Relaxed structures: LaPt4Pd

In LaPt4Pd, every Pd atom was replaced by Zn or Ag. Each began in the structure of LaPt4Pd, and the atoms and the lattice relaxed within its symmetry.

LaPt4Pd (P-6m2), relaxed in SG4 (VASP):
{"group": "P-6m2", "cell": {"a": 5.351, "c": 4.379}, "sites": [["La", "1e", "2/3", "1/3", 0], ["Pd", "1a", 0, 0, 0], ["Pt", "1c", "1/3", "2/3", 0], ["Pt", "3k", 0.1662, 0.3325, 0.5]]}

LaPt4Pd (P-6m2), relaxed in r2SCAN+SOC (our DFT code):
{"group": "P-6m2", "cell": {"a": 5.397, "c": 4.41}, "sites": [["La", "1e", "2/3", "1/3", 0], ["Pd", "1a", 0, 0, 0], ["Pt", "1c", "1/3", "2/3", 0], ["Pt", "3k", 0.1663, 0.3326, 0.5]]}

LaPt4Pd (P-6m2), relaxed in optB88-vdW (CP2K):
{"group": "P-6m2", "cell": {"a": 5.442, "c": 4.468}, "sites": [["La", "1e", "2/3", "1/3", 0], ["Pd", "1a", 0, 0, 0], ["Pt", "1c", "1/3", "2/3", 0], ["Pt", "3k", 0.1662, 0.3325, 0.5]]}

LaPt4Zn (P-6m2), unstable to distortion according to a learned potential, relaxed in PBEsol (our DFT code):
{"group": "P-6m2", "cell": {"a": 5.42, "c": 4.265}, "sites": [["La", "1e", "2/3", "1/3", 0], ["Pt", "1c", "1/3", "2/3", 0], ["Pt", "3k", 0.1651, 0.3302, 0.5], ["Zn", "1a", 0, 0, 0]]}

LaPt4Zn (P-6m2), unstable to distortion according to a learned potential, relaxed in SG4 (VASP):
{"group": "P-6m2", "cell": {"a": 5.411, "c": 4.264}, "sites": [["La", "1e", "2/3", "1/3", 0], ["Pt", "1c", "1/3", "2/3", 0], ["Pt", "3k", 0.1653, 0.3305, 0.5], ["Zn", "1a", 0, 0, 0]]}

LaPt4Zn (P-6m2), unstable to distortion according to a learned potential, relaxed in r2SCAN+SOC (our DFT code):
{"group": "P-6m2", "cell": {"a": 5.46, "c": 4.278}, "sites": [["La", "1e", "2/3", "1/3", 0], ["Pt", "1c", "1/3", "2/3", 0], ["Pt", "3k", 0.1648, 0.3297, 0.5], ["Zn", "1a", 0, 0, 0]]}

LaPt4Zn (P-6m2), unstable to distortion according to a learned potential, relaxed in optB88-vdW (CP2K):
{"group": "P-6m2", "cell": {"a": 5.513, "c": 4.335}, "sites": [["La", "1e", "2/3", "1/3", 0], ["Pt", "1c", "1/3", "2/3", 0], ["Pt", "3k", 0.165, 0.33, 0.5], ["Zn", "1a", 0, 0, 0]]}

LaPt4Ag (P-6m2), relaxed in PBEsol (our DFT code):
{"group": "P-6m2", "cell": {"a": 5.382, "c": 4.445}, "sites": [["Ag", "1a", 0, 0, 0], ["La", "1e", "2/3", "1/3", 0], ["Pt", "1c", "1/3", "2/3", 0], ["Pt", "3k", 0.1672, 0.3344, 0.5]]}

LaPt4Ag (P-6m2), relaxed in SG4 (VASP):
{"group": "P-6m2", "cell": {"a": 5.376, "c": 4.437}, "sites": [["Ag", "1a", 0, 0, 0], ["La", "1e", "2/3", "1/3", 0], ["Pt", "1c", "1/3", "2/3", 0], ["Pt", "3k", 0.1672, 0.3344, 0.5]]}

LaPt4Ag (P-6m2), relaxed in r2SCAN+SOC (our DFT code):
{"group": "P-6m2", "cell": {"a": 5.418, "c": 4.477}, "sites": [["Ag", "1a", 0, 0, 0], ["La", "1e", "2/3", "1/3", 0], ["Pt", "1c", "1/3", "2/3", 0], ["Pt", "3k", 0.1673, 0.3346, 0.5]]}

LaPt4Ag (P-6m2), relaxed in optB88-vdW (CP2K):
{"group": "P-6m2", "cell": {"a": 5.464, "c": 4.543}, "sites": [["Ag", "1a", 0, 0, 0], ["La", "1e", "2/3", "1/3", 0], ["Pt", "1c", "1/3", "2/3", 0], ["Pt", "3k", 0.1674, 0.3347, 0.5]]}
